Relaxed structures from a DFT study of an adlayer of atomic Si on Co/Si-terminated CoSi(100)

They can include metastable forms and reference structures, such as a clean host or a free molecule. Learned potentials proposed many of the starting structures, and made any amorphous part.

A slab (Co48Si63), relaxed in rev-vdW-DF2 with the first 48 atoms held:
111
Lattice="12.4992 0 0 -3.1248 9.3744 0 0 0 22.5" pbc="T T F"
Co 0 2.219 6
Co 6.25 2.219 6
Co 3.125 5.344 6
Co 9.374 5.344 6
Co 0 8.469 6
Co 6.25 8.469 6
Si 0.983 0 6.055
Si 7.232 0 6.055
Si 4.107 3.125 6.055
Si 10.357 3.125 6.055
Si 0.983 6.25 6.055
Si 7.232 6.25 6.055
Si 4.687 0.58 6.874
Si 10.937 0.58 6.874
Co 2.468 1.562 6.929
Co 8.718 1.562 6.929
Si 1.562 3.704 6.874
Si 7.812 3.704 6.874
Co -0.657 4.687 6.929
Co 5.593 4.687 6.929
Si -1.562 6.829 6.874
Si 4.687 6.829 6.874
Co 2.468 7.812 6.929
Co 8.718 7.812 6.929
Co 4.687 2.468 8.21
Co 10.937 2.468 8.21
Co 1.562 5.593 8.21
Co 7.812 5.593 8.21
Co -1.562 8.718 8.21
Co 4.687 8.718 8.21
Si 0.58 1.562 8.264
Si 6.829 1.562 8.264
Si 3.704 4.687 8.264
Si 9.954 4.687 8.264
Si 0.58 7.812 8.264
Si 6.829 7.812 8.264
Co 5.344 0 9.139
Co 11.594 0 9.139
Si 3.125 0.983 9.084
Si 9.374 0.983 9.084
Co 2.219 3.125 9.139
Co 8.469 3.125 9.139
Si 0 4.107 9.084
Si 6.25 4.107 9.084
Co -0.906 6.25 9.139
Co 5.344 6.25 9.139
Si 3.125 7.232 9.084
Si 9.374 7.232 9.084
Co -0.009 2.219 10.439
Co 6.254 2.219 10.44
Co 3.131 5.325 10.419
Co 9.367 5.32 10.433
Co 0.004 8.477 10.395
Co 6.269 8.486 10.419
Si 0.975 0.029 10.461
Si 7.242 0.02 10.485
Si 4.109 3.118 10.513
Si 10.35 3.104 10.534
Si 0.992 6.242 10.463
Si 7.227 6.237 10.488
Si -1.556 6.812 11.248
Si 4.675 0.605 11.29
Si 10.96 0.577 11.326
Si 1.569 3.683 11.313
Si 7.814 3.697 11.312
Si 4.694 6.83 11.274
Co 2.479 7.824 11.289
Co 8.716 7.785 11.31
Co 2.472 1.57 11.355
Co 8.743 1.558 11.398
Co -0.66 4.665 11.356
Co 5.589 4.684 11.363
Co -1.552 8.695 12.544
Co 1.583 5.587 12.613
Si 0.593 7.85 12.637
Co 4.707 8.697 12.597
Co 4.689 2.452 12.73
Co 7.817 5.567 12.689
Si 6.844 7.814 12.748
Si 0.616 1.529 12.822
Si 6.834 1.516 12.822
Co 10.946 2.417 12.796
Si 3.699 4.716 12.764
Si 9.981 4.662 12.828
Si 9.44 7.102 13.407
Si 3.11 7.179 13.427
Co 8.406 3.068 13.54
Si 6.236 4.045 13.523
Si 0.024 4.063 13.481
Co -0.851 6.288 13.461
Co 5.312 6.256 13.513
Co 8.526 9.229 13.487
Co 2.15 9.33 13.478
Si 9.359 0.842 13.589
Si 3.054 0.854 13.6
Co 2.218 3.093 13.632
Si 0.924 6.132 14.914
Si -1.217 8.106 14.899
Si 4.023 3.18 15.04
Si 7.73 5.792 15.085
Si 5.37 1.252 15.288
Si 11.244 3.003 15.308
Si 4.625 7.375 15.399
Si 11.03 0.625 15.517
Si 7.617 2.079 15.53
Si 2.272 8.094 15.588
Si 1.129 3.77 15.67
Si 9.057 3.9 15.724
Si 5.438 5.149 15.732
Si 8.966 7.92 15.674
Si 8.782 0.111 15.916

A slab (Co48Si67), relaxed in rev-vdW-DF2 with the first 48 atoms held:
115
Lattice="12.4992 0 0 -3.1248 9.3744 0 0 0 22.5" pbc="T T F"
Co 0 2.219 6
Co 6.25 2.219 6
Co 3.125 5.344 6
Co 9.374 5.344 6
Co 0 8.469 6
Co 6.25 8.469 6
Si 0.983 0 6.055
Si 7.232 0 6.055
Si 4.107 3.125 6.055
Si 10.357 3.125 6.055
Si 0.983 6.25 6.055
Si 7.232 6.25 6.055
Si 4.687 0.58 6.874
Si 10.937 0.58 6.874
Co 2.468 1.562 6.929
Co 8.718 1.562 6.929
Si 1.562 3.704 6.874
Si 7.812 3.704 6.874
Co -0.657 4.687 6.929
Co 5.593 4.687 6.929
Si -1.562 6.829 6.874
Si 4.687 6.829 6.874
Co 2.468 7.812 6.929
Co 8.718 7.812 6.929
Co 4.687 2.468 8.21
Co 10.937 2.468 8.21
Co 1.562 5.593 8.21
Co 7.812 5.593 8.21
Co -1.562 8.718 8.21
Co 4.687 8.718 8.21
Si 0.58 1.562 8.264
Si 6.829 1.562 8.264
Si 3.704 4.687 8.264
Si 9.954 4.687 8.264
Si 0.58 7.812 8.264
Si 6.829 7.812 8.264
Co 5.344 0 9.139
Co 11.594 0 9.139
Si 3.125 0.983 9.084
Si 9.374 0.983 9.084
Co 2.219 3.125 9.139
Co 8.469 3.125 9.139
Si 0 4.107 9.084
Si 6.25 4.107 9.084
Co -0.906 6.25 9.139
Co 5.344 6.25 9.139
Si 3.125 7.232 9.084
Si 9.374 7.232 9.084
Co 0.021 2.223 10.437
Co 6.236 2.204 10.426
Co 3.119 5.326 10.427
Co 9.388 5.346 10.42
Co -0.001 8.462 10.445
Co 6.257 8.466 10.423
Si 0.991 0.01 10.495
Si 7.231 0.008 10.46
Si 4.106 3.113 10.485
Si 10.367 3.132 10.476
Si 0.979 6.239 10.492
Si 7.243 6.272 10.463
Si 4.692 0.561 11.312
Si 10.94 0.584 11.287
Co 8.723 1.575 11.321
Si 1.578 3.703 11.323
Si 7.815 3.707 11.261
Co 5.608 4.678 11.321
Si -1.563 6.847 11.291
Si 4.71 6.813 11.275
Co 2.462 7.794 11.347
Co 2.485 1.568 11.38
Co -0.645 4.684 11.352
Co 8.727 7.841 11.356
Co 10.981 2.413 12.645
Co 7.825 5.59 12.589
Co 4.717 8.7 12.6
Si 6.832 1.553 12.711
Co 4.689 2.428 12.693
Si 9.942 4.645 12.745
Si 3.751 4.662 12.694
Co 1.6 5.554 12.716
Si 6.843 7.854 12.745
Co -1.555 8.743 12.719
Si 0.616 1.57 12.753
Si 0.589 7.777 12.799
Si 6.287 4.003 13.444
Si 3.165 7.115 13.413
Si 9.333 0.947 13.466
Co 8.41 3.094 13.542
Si -0.013 4.051 13.509
Co -0.944 6.18 13.487
Co 5.375 6.189 13.546
Si 9.408 7.149 13.469
Si 3.167 0.888 13.556
Co 2.303 9.272 13.579
Co 11.506 0.027 13.694
Co 2.245 3.143 13.718
Si 7.44 6.146 14.819
Si 4.419 8.785 14.897
Si 11.305 2.333 15.027
Si 4.55 2.832 15.019
Si -1.898 9.195 15.03
Si 2.183 5.253 15.107
Si 9.636 4.011 15.366
Si 0.301 6.579 15.384
Si 1.11 2.099 15.479
Si 0.886 8.925 15.469
Si -2.034 6.216 15.598
Si 4.168 6.524 15.613
Si 8.152 8.192 15.737
Si 5.868 0.975 15.767
Si 8.025 2.328 15.767
Si 5.772 4.839 15.819
Si 9.711 0.57 15.888
Si 2.734 3.411 16.48
Si -2.377 8.043 17.085

A slab (Co48Si67), relaxed in rev-vdW-DF2 with the first 48 atoms held:
115
Lattice="12.4992 0 0 -3.1248 9.3744 0 0 0 22.5" pbc="T T F"
Co 0 2.219 6
Co 6.25 2.219 6
Co 3.125 5.344 6
Co 9.374 5.344 6
Co 0 8.469 6
Co 6.25 8.469 6
Si 0.983 0 6.055
Si 7.232 0 6.055
Si 4.107 3.125 6.055
Si 10.357 3.125 6.055
Si 0.983 6.25 6.055
Si 7.232 6.25 6.055
Si 4.687 0.58 6.874
Si 10.937 0.58 6.874
Co 2.468 1.562 6.929
Co 8.718 1.562 6.929
Si 1.562 3.704 6.874
Si 7.812 3.704 6.874
Co -0.657 4.687 6.929
Co 5.593 4.687 6.929
Si -1.562 6.829 6.874
Si 4.687 6.829 6.874
Co 2.468 7.812 6.929
Co 8.718 7.812 6.929
Co 4.687 2.468 8.21
Co 10.937 2.468 8.21
Co 1.562 5.593 8.21
Co 7.812 5.593 8.21
Co -1.562 8.718 8.21
Co 4.687 8.718 8.21
Si 0.58 1.562 8.264
Si 6.829 1.562 8.264
Si 3.704 4.687 8.264
Si 9.954 4.687 8.264
Si 0.58 7.812 8.264
Si 6.829 7.812 8.264
Co 5.344 0 9.139
Co 11.594 0 9.139
Si 3.125 0.983 9.084
Si 9.374 0.983 9.084
Co 2.219 3.125 9.139
Co 8.469 3.125 9.139
Si 0 4.107 9.084
Si 6.25 4.107 9.084
Co -0.906 6.25 9.139
Co 5.344 6.25 9.139
Si 3.125 7.232 9.084
Si 9.374 7.232 9.084
Co 0.007 2.222 10.44
Co 6.248 2.207 10.427
Co 3.119 5.324 10.427
Co 9.372 5.335 10.442
Co 0 8.456 10.431
Co 6.255 8.468 10.424
Si 0.987 0.006 10.484
Si 7.24 0.006 10.466
Si 4.109 3.119 10.471
Si 10.357 3.135 10.472
Si 0.978 6.235 10.488
Si 7.246 6.257 10.501
Si 4.697 0.562 11.278
Si 10.939 0.588 11.283
Co 8.718 1.573 11.348
Si 1.566 3.702 11.311
Si 7.815 3.721 11.291
Co -0.641 4.688 11.347
Co 5.623 4.669 11.322
Si -1.573 6.835 11.298
Si 4.709 6.816 11.268
Co 2.471 7.794 11.337
Co 2.475 1.576 11.35
Co 8.737 7.827 11.358
Co 10.943 2.458 12.642
Co 4.716 8.694 12.625
Si 6.819 1.53 12.716
Co 4.685 2.427 12.651
Si 3.733 4.643 12.682
Co 1.588 5.532 12.715
Co 7.851 5.624 12.718
Si 0.594 7.754 12.747
Si 6.856 7.853 12.742
Co -1.524 8.735 12.68
Si 0.616 1.57 12.75
Si 9.952 4.65 12.761
Si 3.2 0.869 13.443
Si 3.166 7.106 13.401
Si 9.355 0.9 13.496
Co 8.364 3.038 13.55
Si -0.054 4.045 13.53
Si 6.25 3.993 13.473
Co -0.93 6.18 13.497
Co 5.351 6.158 13.475
Co 11.53 0.049 13.553
Si 9.431 7.242 13.564
Co 2.258 9.268 13.571
Co 2.228 3.126 13.759
Si 11.297 2.168 14.93
Si 7.152 6.329 14.947
Si 4.334 8.826 14.926
Si 4.405 2.846 14.96
Si -1.478 9.149 15.034
Si 8.772 4.609 15.136
Si 2.241 5.203 15.098
Si 0.402 6.567 15.292
Si 1.074 1.965 15.472
Si 4.212 6.496 15.541
Si 0.944 8.881 15.499
Si 7.853 8.483 15.649
Si 5.806 1.045 15.718
Si -1.439 5.122 15.685
Si 7.695 2.649 15.947
Si 9.452 1.017 15.957
Si 5.714 4.685 15.968
Si 9.897 7.333 16.022
Si 2.628 3.349 16.503

A slab (Co48Si67), relaxed in rev-vdW-DF2 with the first 48 atoms held:
115
Lattice="12.4992 0 0 -3.1248 9.3744 0 0 0 22.5" pbc="T T F"
Co 0 2.219 6
Co 6.25 2.219 6
Co 3.125 5.344 6
Co 9.374 5.344 6
Co 0 8.469 6
Co 6.25 8.469 6
Si 0.983 0 6.055
Si 7.232 0 6.055
Si 4.107 3.125 6.055
Si 10.357 3.125 6.055
Si 0.983 6.25 6.055
Si 7.232 6.25 6.055
Si 4.687 0.58 6.874
Si 10.937 0.58 6.874
Co 2.468 1.562 6.929
Co 8.718 1.562 6.929
Si 1.562 3.704 6.874
Si 7.812 3.704 6.874
Co -0.657 4.687 6.929
Co 5.593 4.687 6.929
Si -1.562 6.829 6.874
Si 4.687 6.829 6.874
Co 2.468 7.812 6.929
Co 8.718 7.812 6.929
Co 4.687 2.468 8.21
Co 10.937 2.468 8.21
Co 1.562 5.593 8.21
Co 7.812 5.593 8.21
Co -1.562 8.718 8.21
Co 4.687 8.718 8.21
Si 0.58 1.562 8.264
Si 6.829 1.562 8.264
Si 3.704 4.687 8.264
Si 9.954 4.687 8.264
Si 0.58 7.812 8.264
Si 6.829 7.812 8.264
Co 5.344 0 9.139
Co 11.594 0 9.139
Si 3.125 0.983 9.084
Si 9.374 0.983 9.084
Co 2.219 3.125 9.139
Co 8.469 3.125 9.139
Si 0 4.107 9.084
Si 6.25 4.107 9.084
Co -0.906 6.25 9.139
Co 5.344 6.25 9.139
Si 3.125 7.232 9.084
Si 9.374 7.232 9.084
Co 0.008 2.229 10.409
Co 6.24 2.211 10.445
Co 9.362 5.32 10.436
Co 6.231 8.442 10.423
Co 0.034 8.474 10.424
Si 1 0.013 10.454
Si 4.104 3.12 10.511
Si 10.362 3.138 10.47
Co 3.121 5.343 10.457
Si 7.227 6.22 10.504
Si 0.983 6.261 10.496
Si 4.103 9.365 10.486
Si 10.936 0.6 11.216
Si 4.704 0.587 11.327
Co 2.508 1.563 11.333
Co 8.715 1.569 11.32
Si 1.543 3.721 11.295
Si 7.807 3.713 11.311
Co -0.653 4.7 11.328
Si -1.565 6.824 11.267
Si 4.699 6.808 11.319
Co 8.711 7.796 11.288
Co 5.586 4.672 11.399
Co 2.487 7.824 11.373
Co 10.968 2.48 12.618
Co -1.523 8.709 12.553
Si 0.601 1.547 12.7
Si 6.864 1.519 12.724
Co 1.533 5.61 12.713
Co 7.865 5.594 12.746
Si 6.841 7.789 12.723
Co 4.702 8.654 12.707
Co 4.712 2.413 12.785
Si 3.689 4.644 12.793
Si 9.992 4.646 12.755
Si 0.598 7.837 12.767
Co 11.563 0.022 13.349
Si 9.425 0.854 13.359
Si 9.399 7.27 13.41
Si 3.078 0.908 13.528
Co 2.104 3.088 13.478
Si 6.283 4.015 13.523
Si -0.043 4.061 13.532
Co -0.954 6.259 13.529
Si 3.132 7.126 13.489
Co 8.461 3.034 13.583
Co 5.333 6.16 13.726
Co 2.278 9.3 13.676
Si 11.473 1.461 15.056
Si 5.332 1.965 15.085
Si 8.836 4.727 15.148
Si 1.402 5.96 15.108
Si 7.302 6.474 15.071
Si 4.795 8.857 15.088
Si 3.438 3.297 15.294
Si -1.674 7.547 15.378
Si 3.829 5.619 15.472
Si 1.226 8.28 15.51
Si 8.581 8.4 15.514
Si 9.105 1.598 15.613
Si 1.119 2.564 15.582
Si -1.37 5.231 15.637
Si 2.401 0.344 15.704
Si 7.348 3.085 15.824
Si 6.059 0.159 16.385
Si 5.447 6.965 16.395
Si 0.524 4.541 16.91

A slab (Co48Si69), relaxed in rev-vdW-DF2 with the first 48 atoms held:
117
Lattice="12.4992 0 0 -3.1248 9.3744 0 0 0 22.5" pbc="T T F"
Co 0 2.219 6
Co 6.25 2.219 6
Co 3.125 5.344 6
Co 9.374 5.344 6
Co 0 8.469 6
Co 6.25 8.469 6
Si 0.983 0 6.055
Si 7.232 0 6.055
Si 4.107 3.125 6.055
Si 10.357 3.125 6.055
Si 0.983 6.25 6.055
Si 7.232 6.25 6.055
Si 4.687 0.58 6.874
Si 10.937 0.58 6.874
Co 2.468 1.562 6.929
Co 8.718 1.562 6.929
Si 1.562 3.704 6.874
Si 7.812 3.704 6.874
Co -0.657 4.687 6.929
Co 5.593 4.687 6.929
Si -1.562 6.829 6.874
Si 4.687 6.829 6.874
Co 2.468 7.812 6.929
Co 8.718 7.812 6.929
Co 4.687 2.468 8.21
Co 10.937 2.468 8.21
Co 1.562 5.593 8.21
Co 7.812 5.593 8.21
Co -1.562 8.718 8.21
Co 4.687 8.718 8.21
Si 0.58 1.562 8.264
Si 6.829 1.562 8.264
Si 3.704 4.687 8.264
Si 9.954 4.687 8.264
Si 0.58 7.812 8.264
Si 6.829 7.812 8.264
Co 5.344 0 9.139
Co 11.594 0 9.139
Si 3.125 0.983 9.084
Si 9.374 0.983 9.084
Co 2.219 3.125 9.139
Co 8.469 3.125 9.139
Si 0 4.107 9.084
Si 6.25 4.107 9.084
Co -0.906 6.25 9.139
Co 5.344 6.25 9.139
Si 3.125 7.232 9.084
Si 9.374 7.232 9.084
Co 0.008 2.205 10.432
Co 6.255 2.223 10.423
Co 3.145 5.343 10.424
Co 9.368 5.337 10.429
Co 0 8.439 10.44
Co 6.249 8.47 10.44
Si 7.231 0.004 10.485
Si 4.116 3.146 10.474
Si 10.362 3.115 10.482
Si 0.993 6.244 10.459
Si 7.231 6.273 10.475
Si -2.131 9.355 10.489
Si 4.696 0.595 11.264
Si 10.941 0.595 11.295
Co 2.496 1.537 11.334
Si 1.602 3.676 11.282
Si 7.802 3.715 11.281
Si -1.561 6.827 11.288
Si 4.686 6.831 11.317
Co 2.494 7.821 11.336
Co 8.725 1.567 11.356
Co -0.672 4.671 11.361
Co 5.58 4.721 11.361
Co 8.742 7.836 11.357
Co 4.712 2.502 12.649
Co 1.571 5.56 12.555
Co 7.806 5.615 12.635
Si 0.621 1.518 12.684
Si 6.832 1.564 12.723
Co 10.984 2.444 12.692
Si 9.913 4.665 12.694
Si 0.599 7.722 12.708
Si 6.843 7.846 12.708
Co 4.662 8.663 12.697
Si 3.697 4.713 12.805
Co -1.53 8.668 12.756
Si 0.126 3.98 13.436
Si 6.262 4.054 13.436
Si 3.213 0.896 13.461
Si 9.339 0.937 13.493
Si 9.373 7.128 13.501
Co 2.218 9.367 13.452
Co 2.226 2.998 13.575
Co 8.404 3.108 13.589
Co -0.911 6.029 13.599
Si 2.987 7.153 13.579
Co 11.544 0.016 13.659
Co 5.368 6.316 13.734
Si 7.445 6.084 14.933
Si 11.55 2.04 15.048
Si 4.678 2.822 15.016
Si -0.746 7.74 14.953
Si 5.024 8.338 14.963
Si 0.925 0.131 15.074
Si 9.991 3.845 15.092
Si 6.386 0.746 15.447
Si 4.14 5.101 15.389
Si 1.233 8.901 15.508
Si 1.088 3.138 15.625
Si 7.091 3.856 15.713
Si 0.318 5.362 15.669
Si 10.153 0.155 15.789
Si 8.456 1.95 15.772
Si 2.792 1.524 15.871
Si 2.342 6.585 15.851
Si 8.815 7.813 16.039
Si -1.921 5.916 16.135
Si 5.639 6.525 16.49
Si 3.675 8.205 17.091

A slab (Co48Si69), relaxed in rev-vdW-DF2 with the first 48 atoms held:
117
Lattice="12.4992 0 0 -3.1248 9.3744 0 0 0 22.5" pbc="T T F"
Co 0 2.219 6
Co 6.25 2.219 6
Co 3.125 5.344 6
Co 9.374 5.344 6
Co 0 8.469 6
Co 6.25 8.469 6
Si 0.983 0 6.055
Si 7.232 0 6.055
Si 4.107 3.125 6.055
Si 10.357 3.125 6.055
Si 0.983 6.25 6.055
Si 7.232 6.25 6.055
Si 4.687 0.58 6.874
Si 10.937 0.58 6.874
Co 2.468 1.562 6.929
Co 8.718 1.562 6.929
Si 1.562 3.704 6.874
Si 7.812 3.704 6.874
Co -0.657 4.687 6.929
Co 5.593 4.687 6.929
Si -1.562 6.829 6.874
Si 4.687 6.829 6.874
Co 2.468 7.812 6.929
Co 8.718 7.812 6.929
Co 4.687 2.468 8.21
Co 10.937 2.468 8.21
Co 1.562 5.593 8.21
Co 7.812 5.593 8.21
Co -1.562 8.718 8.21
Co 4.687 8.718 8.21
Si 0.58 1.562 8.264
Si 6.829 1.562 8.264
Si 3.704 4.687 8.264
Si 9.954 4.687 8.264
Si 0.58 7.812 8.264
Si 6.829 7.812 8.264
Co 5.344 0 9.139
Co 11.594 0 9.139
Si 3.125 0.983 9.084
Si 9.374 0.983 9.084
Co 2.219 3.125 9.139
Co 8.469 3.125 9.139
Si 0 4.107 9.084
Si 6.25 4.107 9.084
Co -0.906 6.25 9.139
Co 5.344 6.25 9.139
Si 3.125 7.232 9.084
Si 9.374 7.232 9.084
Co 0.001 2.209 10.421
Co 6.251 2.2 10.438
Co 3.12 5.339 10.411
Co 9.374 5.339 10.433
Co -0.01 8.461 10.447
Co 6.257 8.469 10.429
Si 7.238 0.008 10.485
Si 4.112 3.106 10.478
Si 10.363 3.13 10.478
Si 0.976 6.261 10.47
Si 7.237 6.253 10.489
Si -2.136 9.371 10.507
Si 4.694 0.561 11.31
Si 10.934 0.588 11.282
Si 1.567 3.705 11.263
Si 7.806 3.689 11.29
Co -0.639 4.7 11.345
Co 5.617 4.676 11.323
Si 4.709 6.829 11.26
Si -1.568 6.86 11.287
Co 2.475 7.823 11.338
Co 2.494 1.536 11.358
Co 8.717 1.578 11.38
Co 8.72 7.817 11.367
Si 3.698 4.665 12.635
Co 1.551 5.601 12.65
Si 0.597 1.603 12.698
Co 4.699 2.421 12.66
Co 10.956 2.482 12.652
Si 9.963 4.659 12.692
Co 7.83 5.493 12.689
Si 0.608 7.818 12.748
Co 4.736 8.674 12.651
Si 6.84 1.549 12.756
Si 6.84 7.766 12.81
Co -1.509 8.766 12.789
Si 3.159 7.089 13.41
Si 9.387 0.857 13.477
Co 2.251 3.093 13.465
Si 0.098 4.05 13.513
Si 6.205 3.998 13.52
Co -1.007 6.223 13.498
Co 5.314 6.151 13.503
Si 9.342 7.151 13.476
Co 8.419 9.371 13.539
Si 3.237 0.924 13.662
Co 2.327 9.264 13.701
Co 8.441 3.062 13.793
Si 10.646 3.188 14.835
Si 0.849 0.3 14.947
Si 4.121 3.21 14.928
Si 8.232 5.206 15.022
Si 1.679 5.797 15.013
Si 4.381 8.769 14.961
Si -0.863 7.812 15.109
Si 4.05 5.581 15.439
Si 6.432 6.769 15.453
Si 10.861 0.915 15.636
Si 5.824 1.149 15.646
Si 1.545 2.491 15.586
Si 10.541 5.698 15.646
Si 1.421 8.121 15.589
Si 8.525 1.46 15.74
Si 8.497 8.047 15.716
Si 7.005 3.249 15.879
Si 0.063 4.313 16.065
Si 3.405 1.243 16.28
Si 4.708 7.364 16.959
Si 4.982 0.026 17.599

A slab (Co48Si69), relaxed in rev-vdW-DF2 with the first 48 atoms held:
117
Lattice="12.4992 0 0 -3.1248 9.3744 0 0 0 22.5" pbc="T T F"
Co 0 2.219 6
Co 6.25 2.219 6
Co 3.125 5.344 6
Co 9.374 5.344 6
Co 0 8.469 6
Co 6.25 8.469 6
Si 0.983 0 6.055
Si 7.232 0 6.055
Si 4.107 3.125 6.055
Si 10.357 3.125 6.055
Si 0.983 6.25 6.055
Si 7.232 6.25 6.055
Si 4.687 0.58 6.874
Si 10.937 0.58 6.874
Co 2.468 1.562 6.929
Co 8.718 1.562 6.929
Si 1.562 3.704 6.874
Si 7.812 3.704 6.874
Co -0.657 4.687 6.929
Co 5.593 4.687 6.929
Si -1.562 6.829 6.874
Si 4.687 6.829 6.874
Co 2.468 7.812 6.929
Co 8.718 7.812 6.929
Co 4.687 2.468 8.21
Co 10.937 2.468 8.21
Co 1.562 5.593 8.21
Co 7.812 5.593 8.21
Co -1.562 8.718 8.21
Co 4.687 8.718 8.21
Si 0.58 1.562 8.264
Si 6.829 1.562 8.264
Si 3.704 4.687 8.264
Si 9.954 4.687 8.264
Si 0.58 7.812 8.264
Si 6.829 7.812 8.264
Co 5.344 0 9.139
Co 11.594 0 9.139
Si 3.125 0.983 9.084
Si 9.374 0.983 9.084
Co 2.219 3.125 9.139
Co 8.469 3.125 9.139
Si 0 4.107 9.084
Si 6.25 4.107 9.084
Co -0.906 6.25 9.139
Co 5.344 6.25 9.139
Si 3.125 7.232 9.084
Si 9.374 7.232 9.084
Co 0.002 2.202 10.421
Co 6.24 2.216 10.438
Co 9.371 5.341 10.427
Co 3.152 5.352 10.416
Co -0.005 8.45 10.442
Co 6.251 8.461 10.44
Si 7.229 0.002 10.466
Si 4.115 3.142 10.514
Si 10.358 3.124 10.48
Si 0.994 6.258 10.461
Si 7.228 6.262 10.482
Si -2.134 9.354 10.492
Si 1.576 3.708 11.24
Si 4.682 0.609 11.279
Si 10.945 0.578 11.294
Co 2.504 1.54 11.315
Co 8.742 1.562 11.325
Si 7.798 3.707 11.289
Si -1.558 6.826 11.294
Si 4.693 6.824 11.315
Co -0.677 4.681 11.352
Co 5.576 4.707 11.406
Co 2.483 7.82 11.356
Co 8.747 7.82 11.362
Co 1.586 5.576 12.55
Co 7.81 5.589 12.636
Co 4.671 8.69 12.638
Si 0.615 1.527 12.666
Si 6.861 1.55 12.69
Co 10.973 2.418 12.673
Si 9.944 4.651 12.748
Si 0.594 7.737 12.714
Si 6.86 7.862 12.715
Co 4.729 2.522 12.771
Si 3.727 4.775 12.824
Co -1.53 8.68 12.754
Co 2.206 3.06 13.402
Si 0.1 4.012 13.431
Si 3.143 0.922 13.502
Si 9.341 0.918 13.501
Co 8.464 3.061 13.52
Si 9.391 7.106 13.505
Co 2.173 9.367 13.464
Si 6.306 4.084 13.586
Co -0.92 6.094 13.588
Si 3.02 7.145 13.598
Co 11.599 0.022 13.7
Co 5.324 6.442 13.827
Si 7.516 5.991 14.855
Si 4.878 8.615 14.874
Si 1.058 0.175 15.02
Si 5.637 1.637 14.97
Si 11.499 2.126 14.99
Si -0.593 7.749 15.035
Si 3.72 3.113 15.076
Si 9.807 3.777 15.247
Si 1.15 3.011 15.508
Si 0.363 5.24 15.666
Si 4.422 5.325 15.698
Si 1.512 8.815 15.682
Si 10.131 0.273 15.773
Si 7.941 2.31 15.784
Si 2.335 6.578 15.883
Si 8.789 7.904 15.878
Si -1.866 5.915 16.013
Si 6.532 4.23 16.075
Si 2.871 1.153 16.34
Si 6.26 7.343 16.47
Si 7.008 0.3 16.784
